Relaxed point defects in C2B5N5 (P-1)

Each is one defect in a periodic cell, named by the atoms that it adds and removes. Nearby atoms may have rearranged, and its site needn't be the most stable one. Unless it was free, the lattice is the bulk crystal's, which may come from another functional.

N in place of one C atom (B180C71N181, charge +1), relaxed in r2SCAN+rVV10:
432
Lattice="3.5875 -10.8001 -6.6014 -7.1747 -4.3109 13.191 -18.8705 2.1559 -6.755" pbc="T T T"
C -15.868 -8.412 -11.688
C -15.868 -6.953 -11.689
C -14.658 -9.118 -11.604
B -13.379 -8.321 -11.555
N -12.127 -9.021 -11.525
B -4.555 -8.997 -8.375
N -5.806 -8.279 -8.35
B -9.561 -8.997 -8.276
B -7.058 -8.998 -8.326
C -17.074 -8.931 -8.35
N -15.839 -8.269 -8.271
N -10.814 -8.278 -8.253
N -8.31 -8.279 -8.301
B -15.797 -6.818 -8.275
B -10.808 -6.837 -8.252
B -8.308 -6.839 -8.3
N -9.558 -6.119 -8.275
C -17.077 -6.023 -8.345
C -17.074 -4.612 -8.349
N -15.839 -3.95 -8.269
B -15.797 -2.501 -8.272
C -17.076 -1.706 -8.346
B -14.574 -9.002 -8.24
B -12.067 -8.996 -8.234
N -13.324 -8.277 -8.22
B -13.303 -6.836 -8.221
N -14.548 -6.118 -8.22
N -12.057 -6.118 -8.23
B -14.575 -4.683 -8.236
B -12.067 -4.678 -8.23
N -13.324 -3.958 -8.218
N -5.724 -11.175 -5.088
N -3.226 -11.178 -5.133
N -0.735 -11.179 -5.146
C -19.466 -10.566 -5.092
B -6.974 -10.454 -5.065
B -4.474 -10.457 -5.113
B -1.979 -10.46 -5.145
B 0.514 -10.478 -5.093
C -19.467 -9.119 -5.092
N -6.972 -9.013 -5.065
N -4.467 -9.016 -5.113
N -1.958 -9.019 -5.147
N 0.556 -9.027 -5.097
B -5.719 -8.296 -5.09
B -3.213 -8.298 -5.133
B -0.707 -8.293 -5.129
N -5.722 -6.855 -5.09
N -3.223 -6.856 -5.133
N -0.734 -6.857 -5.145
C -19.453 -6.251 -5.09
B -6.972 -6.135 -5.064
B -4.472 -6.137 -5.113
B -1.977 -6.137 -5.144
C -19.456 -4.796 -5.089
N -6.97 -4.694 -5.062
N -4.464 -4.696 -5.112
B -5.718 -3.977 -5.087
C -19.454 -1.933 -5.086
C -19.455 -0.476 -5.087
C -18.267 -11.265 -5.018
C 1.793 -11.273 -5.023
N -10.728 -11.172 -4.992
N -8.226 -11.172 -5.039
B -16.972 -10.467 -4.968
B -11.977 -10.454 -4.969
B -9.476 -10.453 -5.016
N -17.01 -9.026 -4.958
N -11.982 -9.015 -4.966
N -9.476 -9.013 -5.015
C -18.242 -8.371 -5.016
C 1.791 -8.364 -5.019
B -10.727 -8.295 -4.989
B -8.223 -8.294 -5.04
C -18.246 -6.962 -5.006
N -10.724 -6.855 -4.988
N -8.223 -6.853 -5.038
B -16.964 -6.16 -4.955
B -11.972 -6.136 -4.964
B -9.473 -6.135 -5.012
N -11.979 -4.697 -4.963
N -9.474 -4.694 -5.011
C -18.241 -4.05 -5.011
B -10.726 -3.976 -4.986
B -8.222 -3.975 -5.036
C -18.244 -2.64 -5
N -10.723 -2.536 -4.986
N -8.222 -2.534 -5.035
B -16.964 -1.841 -4.951
B -11.972 -1.818 -4.963
B -9.473 -1.816 -5.01
N -11.979 -0.377 -4.963
C -18.242 0.271 -5.011
N -15.728 -11.172 -4.937
N -13.23 -11.174 -4.95
B -14.473 -10.455 -4.938
N -14.492 -9.018 -4.934
B -15.738 -8.29 -4.936
B -13.233 -8.297 -4.947
N -15.715 -6.859 -4.925
N -13.223 -6.858 -4.944
B -14.467 -6.139 -4.93
N -17.005 -4.712 -4.949
N -14.488 -4.701 -4.928
B -15.739 -3.977 -4.929
B -13.231 -3.979 -4.943
N -15.714 -2.542 -4.92
N -13.222 -2.539 -4.942
B -14.468 -1.821 -4.928
N -17.005 -0.391 -4.949
N -14.489 -0.382 -4.928
B -15.741 0.343 -4.93
B -13.233 0.34 -4.943
B -8.142 -11.153 -1.78
B -5.637 -11.151 -1.824
B -3.128 -11.155 -1.836
C -20.66 -11.088 -1.779
C -0.627 -11.087 -1.755
N -9.393 -10.435 -1.755
N -6.889 -10.434 -1.802
N -4.38 -10.432 -1.837
N -1.865 -10.424 -1.816
B -9.395 -8.994 -1.755
B -6.896 -8.992 -1.804
B -4.401 -8.991 -1.84
B -1.905 -8.973 -1.819
N -8.145 -8.275 -1.779
N -5.647 -8.273 -1.824
N -3.156 -8.273 -1.847
C -20.662 -8.18 -1.764
C -0.626 -8.179 -1.769
C -20.66 -6.769 -1.763
B -8.142 -6.834 -1.78
B -5.637 -6.832 -1.824
B -3.129 -6.838 -1.84
C -0.628 -6.768 -1.76
N -9.394 -6.116 -1.754
N -6.889 -6.115 -1.802
N -4.38 -6.113 -1.84
N -1.865 -6.106 -1.822
B -9.395 -4.675 -1.753
B -6.896 -4.674 -1.802
B -4.402 -4.673 -1.838
B -1.906 -4.656 -1.817
N -8.145 -3.956 -1.778
N -5.647 -3.954 -1.823
N -3.156 -3.955 -1.846
C -20.662 -3.862 -1.753
C -0.626 -3.861 -1.77
C -20.659 -2.451 -1.754
B -8.142 -2.515 -1.777
B -5.637 -2.514 -1.821
B -3.13 -2.52 -1.837
C -0.628 -2.451 -1.761
N -9.394 -1.797 -1.75
N -6.89 -1.796 -1.8
N -4.381 -1.795 -1.837
N -1.865 -1.788 -1.822
B -6.896 -0.356 -1.799
B -4.402 -0.355 -1.834
N -8.145 0.363 -1.774
N -5.647 0.364 -1.82
B -13.147 -11.153 -1.682
B -10.645 -11.154 -1.73
N -19.423 -10.424 -1.695
N -14.4 -10.433 -1.66
N -11.896 -10.435 -1.706
C 0.585 -10.341 -1.68
B -19.383 -8.974 -1.688
B -14.394 -8.993 -1.657
B -11.895 -8.994 -1.705
C 0.585 -8.884 -1.683
N -13.145 -8.275 -1.681
N -10.645 -8.276 -1.73
B -13.148 -6.834 -1.678
B -10.645 -6.835 -1.729
N -19.424 -6.106 -1.681
N -14.401 -6.115 -1.655
N -11.897 -6.116 -1.703
C 0.584 -6.023 -1.682
B -19.382 -4.656 -1.683
B -14.394 -4.674 -1.654
B -11.895 -4.675 -1.702
C 0.585 -4.566 -1.683
N -13.145 -3.956 -1.676
N -10.645 -3.957 -1.727
B -13.148 -2.515 -1.676
B -10.645 -2.516 -1.725
N -19.425 -1.787 -1.674
N -14.401 -1.796 -1.653
N -11.897 -1.798 -1.7
B -14.395 -0.356 -1.653
B -11.896 -0.357 -1.7
B -9.395 -0.357 -1.75
B -19.383 -0.337 -1.679
N -13.146 0.362 -1.676
N -10.645 0.362 -1.724
C -20.663 0.457 -1.744
B -18.16 -11.157 -1.649
B -15.652 -11.151 -1.64
N -16.909 -10.432 -1.631
B -16.889 -8.991 -1.627
N -18.134 -8.274 -1.631
N -15.643 -8.273 -1.638
B -18.16 -6.838 -1.644
B -15.653 -6.832 -1.636
N -16.91 -6.113 -1.625
B -16.889 -4.673 -1.625
N -18.133 -3.955 -1.626
N -15.643 -3.954 -1.635
B -18.16 -2.52 -1.643
B -15.653 -2.514 -1.635
N -16.91 -1.795 -1.623
B -16.889 -0.355 -1.624
N -18.135 0.364 -1.622
N -15.644 0.364 -1.633
N -5.546 -6.862 1.45
N -9.304 -13.329 1.507
N -6.799 -13.333 1.467
N -4.295 -13.333 1.468
B -10.558 -12.61 1.53
B -8.055 -12.613 1.484
B -5.558 -12.612 1.46
B -3.056 -12.641 1.52
N -10.558 -11.169 1.53
N -8.052 -11.174 1.483
N -5.539 -11.179 1.454
N -3.017 -11.204 1.507
B -9.307 -10.453 1.505
B -6.802 -10.457 1.464
B -4.293 -10.457 1.471
N -9.311 -9.013 1.506
N -6.812 -9.019 1.462
N -4.319 -9.025 1.45
C -23.045 -8.401 1.505
B -10.563 -8.292 1.531
B -8.063 -8.296 1.482
B -5.567 -8.301 1.45
B -3.075 -8.317 1.504
C -23.046 -6.941 1.505
N -10.562 -6.852 1.534
N -8.057 -6.857 1.483
N -3.032 -6.87 1.5
B -9.31 -6.135 1.508
B -6.804 -6.14 1.463
B -4.297 -6.134 1.467
N -9.313 -4.695 1.511
N -6.814 -4.7 1.465
N -4.324 -4.7 1.453
C -23.053 -4.075 1.508
B -10.564 -3.973 1.536
B -8.063 -3.978 1.486
B -5.569 -3.98 1.453
B -3.075 -3.999 1.506
C -23.051 -2.61 1.506
N -10.562 -2.533 1.538
N -8.057 -2.537 1.489
N -5.548 -2.54 1.455
N -3.032 -2.549 1.505
B -9.31 -1.815 1.512
B -6.804 -1.819 1.468
B -4.296 -1.814 1.471
N -1.799 -13.424 1.584
N -16.811 -13.33 1.647
N -14.311 -13.327 1.603
N -11.808 -13.327 1.554
B -15.562 -12.61 1.627
B -13.06 -12.609 1.579
N -20.594 -11.181 1.638
N -15.569 -11.169 1.627
N -13.064 -11.168 1.58
C -21.831 -10.518 1.578
B -16.823 -10.452 1.648
B -11.812 -10.45 1.555
C -1.797 -10.518 1.581
B -14.317 -10.45 1.605
C -21.835 -9.106 1.588
C -1.795 -9.113 1.575
N -16.815 -9.01 1.649
N -14.315 -9.009 1.606
N -11.813 -9.01 1.556
B -20.557 -8.31 1.638
B -15.565 -8.291 1.63
B -13.064 -8.29 1.582
N -20.6 -6.856 1.641
N -15.573 -6.849 1.63
N -13.067 -6.85 1.584
C -21.835 -6.194 1.58
C -1.798 -6.204 1.579
B -16.827 -6.133 1.65
B -14.319 -6.131 1.608
B -11.815 -6.132 1.559
C -21.842 -4.779 1.589
C -1.794 -4.793 1.577
N -16.818 -4.691 1.65
N -14.317 -4.69 1.609
N -11.815 -4.691 1.561
B -20.561 -3.993 1.634
B -15.566 -3.972 1.631
B -13.066 -3.971 1.585
N -20.609 -2.532 1.634
N -15.574 -2.531 1.631
N -13.067 -2.531 1.586
C -21.83 -1.878 1.576
C -1.796 -1.885 1.582
B -16.825 -1.813 1.65
B -14.318 -1.812 1.609
B -11.814 -1.813 1.561
B -18.057 -12.612 1.661
N -18.08 -11.171 1.661
B -19.332 -10.447 1.659
N -19.306 -9.01 1.667
B -18.061 -8.292 1.663
N -18.085 -6.85 1.663
B -19.336 -6.127 1.661
N -19.312 -4.688 1.667
B -18.063 -3.973 1.662
N -18.087 -2.532 1.661
B -19.331 -1.804 1.656
N -6.742 -10.429 4.747
B -9.224 -13.307 4.771
B -6.716 -13.313 4.755
C -4.215 -13.244 4.821
N -10.476 -12.589 4.792
N -7.967 -12.587 4.755
N -5.451 -12.581 4.766
B -12.983 -11.149 4.841
B -10.483 -11.149 4.793
B -7.988 -11.147 4.757
B -5.492 -11.13 4.773
N -11.732 -10.43 4.817
N -9.234 -10.428 4.772
C -4.211 -10.336 4.815
B -11.73 -8.99 4.817
B -9.224 -8.988 4.773
B -6.715 -8.994 4.755
C -4.213 -8.925 4.829
N -12.981 -8.271 4.842
N -10.476 -8.27 4.795
N -7.967 -8.269 4.758
N -5.451 -8.262 4.772
B -12.983 -6.831 4.843
B -10.484 -6.83 4.795
B -7.989 -6.83 4.759
B -5.491 -6.813 4.778
N -11.732 -6.111 4.819
N -9.233 -6.11 4.777
N -6.742 -6.111 4.755
C -4.211 -6.018 4.828
B -11.73 -4.671 4.82
B -9.225 -4.67 4.777
B -6.716 -4.677 4.763
C -24.249 -4.606 4.839
C -4.213 -4.608 4.842
N -12.981 -3.953 4.846
N -10.476 -3.952 4.799
N -7.967 -3.95 4.77
N -5.452 -3.943 4.793
B -12.982 -2.513 4.846
B -10.484 -2.511 4.798
B -7.989 -2.51 4.766
B -5.491 -2.493 4.785
N -11.732 -1.793 4.823
N -9.233 -1.792 4.781
N -6.743 -1.792 4.77
C -24.249 -1.699 4.825
C -4.213 -1.698 4.841
C -3.001 -12.498 4.891
C -3 -11.04 4.896
N -14.233 -10.431 4.865
B -16.736 -8.99 4.918
B -14.233 -8.99 4.867
N -17.989 -8.271 4.942
N -15.484 -8.272 4.893
C -3.001 -8.179 4.906
B -17.982 -6.831 4.942
B -15.483 -6.832 4.894
C -3 -6.723 4.909
N -16.733 -6.112 4.919
N -14.232 -6.112 4.869
B -16.735 -4.672 4.92
B -14.233 -4.672 4.87
N -17.988 -3.952 4.94
N -15.484 -3.953 4.895
N -23.013 -3.943 4.917
C -3.001 -3.861 4.919
B -22.971 -2.494 4.911
B -17.981 -2.512 4.942
B -15.482 -2.513 4.895
C -3.001 -2.404 4.921
N -16.733 -1.793 4.918
N -14.232 -1.794 4.871
B -20.477 -6.829 4.973
N -21.722 -6.11 4.972
N -19.231 -6.11 4.961
B -21.749 -4.677 4.956
B -19.241 -4.671 4.961
N -20.497 -3.95 4.97
B -20.476 -2.511 4.971
N -21.721 -1.792 4.961
N -19.23 -1.792 4.958
N -9.129 -9.006 8.047
B -6.66 -10.468 8.101
N -6.618 -9.014 8.099
B -10.386 -8.29 8.061
B -7.879 -8.28 8.068
N -12.895 -6.847 8.105
N -10.395 -6.847 8.062
N -7.902 -6.839 8.056
B -14.146 -6.127 8.131
B -11.646 -6.13 8.083
B -9.152 -6.13 8.055
B -6.654 -6.145 8.111
N -14.144 -4.686 8.132
N -11.637 -4.688 8.084
N -9.124 -4.688 8.058
N -6.603 -4.673 8.113
B -12.892 -3.969 8.107
B -10.387 -3.972 8.068
B -7.886 -3.963 8.082
C -5.382 -11.262 8.169
C -5.386 -8.354 8.177
C -5.384 -6.939 8.175
N -16.649 -4.686 8.18
B -17.901 -3.968 8.205
B -15.397 -3.967 8.156
C -5.386 -4.025 8.187
N -10.331 -3.947 11.347
B -9.081 -4.65 11.375
C -7.8 -3.855 11.414
C -6.59 -6.017 11.503
C -6.59 -4.561 11.496

C in place of one B atom (B179C73N180, charge +1), relaxed in r2SCAN+rVV10:
432
Lattice="3.5875 -10.8001 -6.6014 -7.1747 -4.3109 13.191 -18.8705 2.1559 -6.755" pbc="T T T"
C -15.869 -8.411 -11.689
C -15.869 -6.952 -11.69
C -14.658 -9.116 -11.604
B -13.379 -8.319 -11.554
N -12.127 -9.019 -11.524
B -4.555 -8.997 -8.371
C -17.072 -8.931 -8.353
B -9.56 -8.997 -8.274
B -7.058 -8.998 -8.323
N -15.838 -8.269 -8.271
N -10.813 -8.278 -8.25
N -8.309 -8.279 -8.299
N -5.806 -8.279 -8.347
B -15.796 -6.818 -8.274
B -8.308 -6.839 -8.298
N -9.557 -6.119 -8.273
C -17.076 -6.024 -8.345
C -17.073 -4.612 -8.349
N -15.838 -3.95 -8.268
B -15.796 -2.5 -8.271
C -17.076 -1.706 -8.345
B -14.573 -9.002 -8.239
B -12.066 -8.996 -8.232
N -13.322 -8.276 -8.218
B -13.302 -6.837 -8.219
B -10.807 -6.837 -8.25
N -14.547 -6.118 -8.218
N -12.056 -6.118 -8.229
B -14.574 -4.683 -8.235
B -12.066 -4.678 -8.229
N -13.322 -3.958 -8.216
N -0.737 -11.18 -5.151
N -5.726 -11.175 -5.087
N -3.228 -11.179 -5.135
C -19.469 -10.54 -5.087
B -6.975 -10.453 -5.064
B -4.476 -10.457 -5.113
B -1.981 -10.46 -5.148
B 0.513 -10.478 -5.097
C -19.452 -9.106 -5.086
N -6.972 -9.012 -5.064
N -4.469 -9.016 -5.113
N -1.96 -9.019 -5.149
N 0.555 -9.028 -5.1
B -5.72 -8.294 -5.09
B -3.216 -8.299 -5.134
B -0.709 -8.294 -5.132
N -5.721 -6.852 -5.089
N -3.226 -6.857 -5.134
N -0.737 -6.858 -5.148
C -19.465 -6.258 -5.091
B -6.971 -6.133 -5.064
B -4.472 -6.134 -5.113
B -1.98 -6.139 -5.146
C -19.46 -4.801 -5.092
N -6.968 -4.691 -5.062
N -4.463 -4.691 -5.113
B -5.717 -3.973 -5.088
C -19.459 -1.934 -5.09
C -19.456 -0.476 -5.09
C -18.269 -11.256 -5.014
C 1.793 -11.273 -5.027
N -10.729 -11.169 -4.991
N -8.227 -11.171 -5.038
B -16.975 -10.467 -4.966
B -11.978 -10.451 -4.969
B -9.477 -10.451 -5.015
N -17.007 -9.02 -4.957
N -11.981 -9.011 -4.966
N -9.476 -9.01 -5.014
C -18.234 -8.357 -5.015
C 1.789 -8.364 -5.021
B -10.727 -8.291 -4.989
B -8.223 -8.292 -5.039
C -18.248 -6.953 -5.007
N -10.724 -6.851 -4.988
N -8.222 -6.851 -5.038
B -16.963 -6.154 -4.957
B -11.972 -6.132 -4.964
B -9.472 -6.132 -5.012
N -17.006 -4.709 -4.951
N -11.978 -4.692 -4.963
N -9.473 -4.691 -5.011
C -18.245 -4.05 -5.014
B -10.725 -3.973 -4.986
B -8.221 -3.973 -5.036
C -18.248 -2.64 -5.004
N -10.722 -2.532 -4.986
N -8.22 -2.531 -5.034
B -16.967 -1.841 -4.953
B -11.972 -1.814 -4.963
B -9.471 -1.813 -5.01
N -11.978 -0.373 -4.963
C -18.243 0.272 -5.012
N -15.728 -11.168 -4.936
N -13.231 -11.17 -4.95
B -14.475 -10.452 -4.938
N -14.49 -9.014 -4.934
B -15.737 -8.288 -4.936
B -13.232 -8.293 -4.947
N -15.715 -6.855 -4.925
N -13.222 -6.853 -4.944
B -14.467 -6.134 -4.931
N -14.489 -4.696 -4.929
B -15.741 -3.972 -4.931
B -13.231 -3.975 -4.943
N -15.714 -2.538 -4.922
N -13.221 -2.535 -4.942
B -14.468 -1.817 -4.928
N -17.006 -0.391 -4.95
N -14.489 -0.378 -4.928
B -15.743 0.345 -4.93
B -13.232 0.343 -4.942
B -8.141 -11.152 -1.776
B -3.126 -11.155 -1.844
C -20.659 -11.088 -1.761
B -5.636 -11.15 -1.823
C -0.625 -11.088 -1.764
N -9.392 -10.434 -1.751
N -6.888 -10.433 -1.798
N -4.379 -10.431 -1.835
N -1.864 -10.424 -1.823
B -9.394 -8.993 -1.753
B -6.895 -8.992 -1.801
B -4.4 -8.99 -1.841
B -1.904 -8.973 -1.824
N -8.144 -8.274 -1.776
N -5.646 -8.273 -1.821
N -3.156 -8.273 -1.848
C -20.661 -8.18 -1.759
C -0.625 -8.179 -1.772
C -20.658 -6.769 -1.762
B -8.141 -6.833 -1.777
B -5.636 -6.831 -1.823
B -3.128 -6.837 -1.842
C -0.627 -6.768 -1.763
N -9.393 -6.116 -1.752
N -6.889 -6.114 -1.8
N -4.38 -6.112 -1.839
N -1.865 -6.105 -1.824
B -9.394 -4.675 -1.751
B -6.896 -4.673 -1.8
B -4.401 -4.672 -1.838
B -1.905 -4.655 -1.819
N -8.144 -3.955 -1.775
N -5.647 -3.953 -1.821
N -3.156 -3.954 -1.846
C -20.661 -3.862 -1.757
C -0.625 -3.861 -1.771
C -20.658 -2.45 -1.759
B -8.142 -2.515 -1.774
B -5.637 -2.513 -1.819
B -3.129 -2.519 -1.835
C -0.628 -2.451 -1.76
N -6.889 -1.795 -1.797
N -4.38 -1.793 -1.835
N -1.865 -1.787 -1.821
B -6.896 -0.355 -1.795
B -4.402 -0.354 -1.831
N -8.145 0.363 -1.77
N -5.647 0.365 -1.817
B -13.147 -11.153 -1.68
B -10.644 -11.154 -1.728
N -19.423 -10.424 -1.681
N -14.399 -10.434 -1.657
N -11.895 -10.435 -1.704
C 0.586 -10.341 -1.684
B -19.382 -8.975 -1.678
B -14.393 -8.993 -1.655
B -11.894 -8.994 -1.703
C 0.586 -8.884 -1.685
N -13.144 -8.275 -1.678
N -10.644 -8.276 -1.728
B -13.147 -6.834 -1.676
B -10.644 -6.835 -1.727
N -19.424 -6.106 -1.681
N -14.4 -6.116 -1.652
N -11.896 -6.116 -1.701
C 0.585 -6.023 -1.683
B -19.382 -4.656 -1.683
B -14.393 -4.675 -1.652
B -11.894 -4.675 -1.699
C 0.586 -4.566 -1.684
N -13.144 -3.957 -1.674
N -10.644 -3.957 -1.724
B -13.147 -2.516 -1.673
B -10.645 -2.516 -1.723
N -19.424 -1.787 -1.677
N -14.4 -1.797 -1.651
N -11.896 -1.798 -1.697
N -9.393 -1.797 -1.747
B -14.394 -0.356 -1.651
B -11.895 -0.357 -1.697
B -9.395 -0.356 -1.746
B -19.382 -0.337 -1.68
N -13.145 0.362 -1.674
N -10.645 0.362 -1.721
C -20.662 0.457 -1.749
B -18.159 -11.158 -1.64
B -15.652 -11.152 -1.637
N -16.908 -10.432 -1.625
B -16.888 -8.992 -1.622
N -18.133 -8.274 -1.626
N -15.642 -8.274 -1.635
B -18.159 -6.839 -1.641
B -15.652 -6.833 -1.633
N -16.909 -6.114 -1.623
B -16.888 -4.673 -1.624
N -18.132 -3.955 -1.626
N -15.642 -3.955 -1.633
B -18.159 -2.521 -1.643
B -15.652 -2.514 -1.633
N -16.909 -1.795 -1.622
B -16.888 -0.355 -1.622
N -18.133 0.363 -1.622
N -15.643 0.364 -1.63
N -5.545 -6.868 1.447
N -4.325 -4.703 1.447
B -5.569 -3.982 1.449
N -5.549 -2.542 1.45
N -9.296 -13.326 1.51
N -6.781 -13.325 1.475
N -4.253 -13.297 1.482
B -10.554 -12.608 1.532
B -8.048 -12.61 1.49
B -5.548 -12.598 1.472
C -3.045 -12.637 1.531
N -3.027 -11.252 1.521
N -10.558 -11.168 1.531
N -8.052 -11.172 1.487
N -5.544 -11.176 1.464
B -9.31 -10.451 1.507
B -6.81 -10.451 1.469
B -4.306 -10.466 1.481
N -9.312 -9.012 1.507
N -6.813 -9.018 1.464
N -4.317 -9.04 1.453
C -23.046 -8.4 1.502
B -10.565 -8.29 1.532
B -8.065 -8.293 1.482
B -5.565 -8.306 1.451
B -3.075 -8.323 1.505
C -23.05 -6.94 1.501
N -10.563 -6.851 1.534
N -8.058 -6.856 1.482
N -3.034 -6.877 1.497
B -9.312 -6.134 1.508
B -6.803 -6.142 1.461
B -4.297 -6.137 1.463
N -9.315 -4.694 1.511
N -6.815 -4.702 1.462
C -23.057 -4.07 1.504
B -10.566 -3.972 1.536
B -8.064 -3.979 1.485
B -3.075 -3.999 1.501
C -23.067 -2.605 1.505
N -10.564 -2.532 1.539
N -8.059 -2.538 1.488
N -3.033 -2.549 1.499
B -9.311 -1.816 1.512
B -6.805 -1.82 1.465
B -4.297 -1.815 1.466
C -1.84 -13.385 1.59
N -16.81 -13.327 1.647
N -14.309 -13.324 1.603
N -11.804 -13.324 1.555
B -15.56 -12.607 1.627
B -13.058 -12.606 1.58
N -20.594 -11.179 1.64
N -15.569 -11.166 1.628
N -13.063 -11.166 1.58
C -21.832 -10.516 1.578
C -1.791 -10.539 1.588
B -16.824 -10.449 1.649
B -14.317 -10.447 1.605
B -11.812 -10.448 1.556
C -21.836 -9.104 1.587
C -1.806 -9.13 1.579
N -16.816 -9.007 1.649
N -14.316 -9.006 1.607
N -11.814 -9.008 1.557
B -20.559 -8.305 1.637
B -15.567 -8.288 1.63
B -13.066 -8.288 1.583
N -20.603 -6.852 1.639
N -15.575 -6.847 1.63
N -13.068 -6.847 1.585
C -21.84 -6.19 1.579
C -1.799 -6.209 1.576
B -16.829 -6.129 1.649
B -14.321 -6.129 1.608
B -11.816 -6.13 1.56
C -21.846 -4.775 1.587
C -1.797 -4.797 1.572
N -16.82 -4.687 1.649
N -14.319 -4.688 1.609
N -11.817 -4.69 1.562
B -20.567 -3.985 1.634
B -15.569 -3.969 1.631
B -13.067 -3.97 1.586
N -20.615 -2.527 1.635
N -15.576 -2.528 1.631
N -13.069 -2.529 1.587
C -21.845 -1.868 1.576
C -1.797 -1.885 1.578
B -16.829 -1.81 1.649
B -14.321 -1.81 1.609
B -11.816 -1.811 1.562
B -18.057 -12.609 1.662
N -18.08 -11.169 1.662
B -19.333 -10.444 1.661
N -19.308 -9.007 1.668
B -18.063 -8.288 1.663
N -18.087 -6.847 1.663
B -19.339 -6.122 1.66
N -19.316 -4.683 1.666
B -18.067 -3.969 1.661
N -18.09 -2.528 1.661
B -19.338 -1.802 1.656
N -6.741 -10.428 4.747
B -9.224 -13.306 4.776
B -6.716 -13.312 4.76
C -4.213 -13.245 4.828
N -10.476 -12.588 4.796
N -7.966 -12.586 4.758
N -5.451 -12.58 4.768
B -12.982 -11.149 4.844
B -10.483 -11.148 4.797
B -7.988 -11.147 4.761
B -5.491 -11.13 4.777
N -11.731 -10.429 4.82
N -9.233 -10.428 4.775
C -4.21 -10.336 4.814
B -11.729 -8.989 4.82
B -9.223 -8.987 4.776
B -6.714 -8.993 4.756
C -4.212 -8.925 4.826
N -12.98 -8.271 4.844
N -10.476 -8.27 4.797
N -7.966 -8.268 4.758
N -5.45 -8.261 4.768
B -12.982 -6.831 4.845
B -10.483 -6.83 4.797
B -7.988 -6.829 4.759
B -5.49 -6.811 4.773
N -11.731 -6.111 4.822
N -9.233 -6.109 4.779
N -6.742 -6.11 4.751
C -4.21 -6.017 4.819
B -11.729 -4.671 4.823
B -9.224 -4.67 4.778
B -6.714 -4.675 4.757
C -24.247 -4.606 4.842
C -4.212 -4.607 4.832
N -10.475 -3.951 4.803
N -7.966 -3.949 4.768
N -5.451 -3.943 4.778
B -12.982 -2.512 4.85
B -10.483 -2.511 4.801
B -7.988 -2.51 4.761
B -5.489 -2.493 4.776
N -11.731 -1.793 4.829
N -9.233 -1.791 4.785
N -6.742 -1.792 4.762
C -24.249 -1.699 4.842
C -4.211 -1.699 4.829
C -3 -12.499 4.901
C -2.999 -11.042 4.902
N -14.232 -10.431 4.868
B -16.735 -8.99 4.919
B -14.232 -8.99 4.869
N -17.988 -8.271 4.944
N -15.483 -8.272 4.894
C -3 -8.179 4.902
B -17.981 -6.831 4.944
B -15.482 -6.831 4.896
C -2.999 -6.723 4.903
N -16.732 -6.112 4.921
N -14.232 -6.112 4.872
B -16.735 -4.672 4.921
B -14.232 -4.672 4.873
N -17.987 -3.952 4.942
N -15.483 -3.953 4.898
N -12.98 -3.953 4.85
N -23.012 -3.942 4.921
C -3 -3.861 4.911
B -22.97 -2.494 4.92
B -17.98 -2.512 4.943
B -15.482 -2.513 4.898
C -3 -2.405 4.911
N -16.731 -1.794 4.92
N -14.231 -1.794 4.875
B -20.476 -6.829 4.974
N -21.721 -6.11 4.973
N -19.23 -6.11 4.962
B -21.748 -4.676 4.957
B -19.24 -4.67 4.962
N -20.496 -3.95 4.973
B -20.475 -2.511 4.974
N -21.72 -1.792 4.97
N -19.229 -1.792 4.962
N -9.133 -9.007 8.044
B -6.663 -10.469 8.097
N -6.622 -9.016 8.094
B -10.386 -8.284 8.059
B -7.884 -8.284 8.064
N -12.891 -6.842 8.106
N -10.392 -6.839 8.06
N -7.911 -6.845 8.05
B -6.664 -6.154 8.107
B -14.144 -6.125 8.132
B -11.643 -6.124 8.083
B -9.148 -6.121 8.053
N -14.14 -4.683 8.133
N -11.63 -4.681 8.087
N -9.116 -4.669 8.058
N -6.622 -4.693 8.111
B -12.888 -3.967 8.11
B -10.38 -3.965 8.073
B -7.865 -3.964 8.087
C -5.383 -11.262 8.166
C -5.39 -8.353 8.173
C -5.388 -6.938 8.171
N -16.646 -4.683 8.181
B -17.899 -3.965 8.205
B -15.394 -3.965 8.157
C -5.41 -4.022 8.186
N -10.331 -3.946 11.349
B -9.08 -4.649 11.378
C -7.799 -3.855 11.418
C -6.589 -6.017 11.507
C -6.588 -4.561 11.505
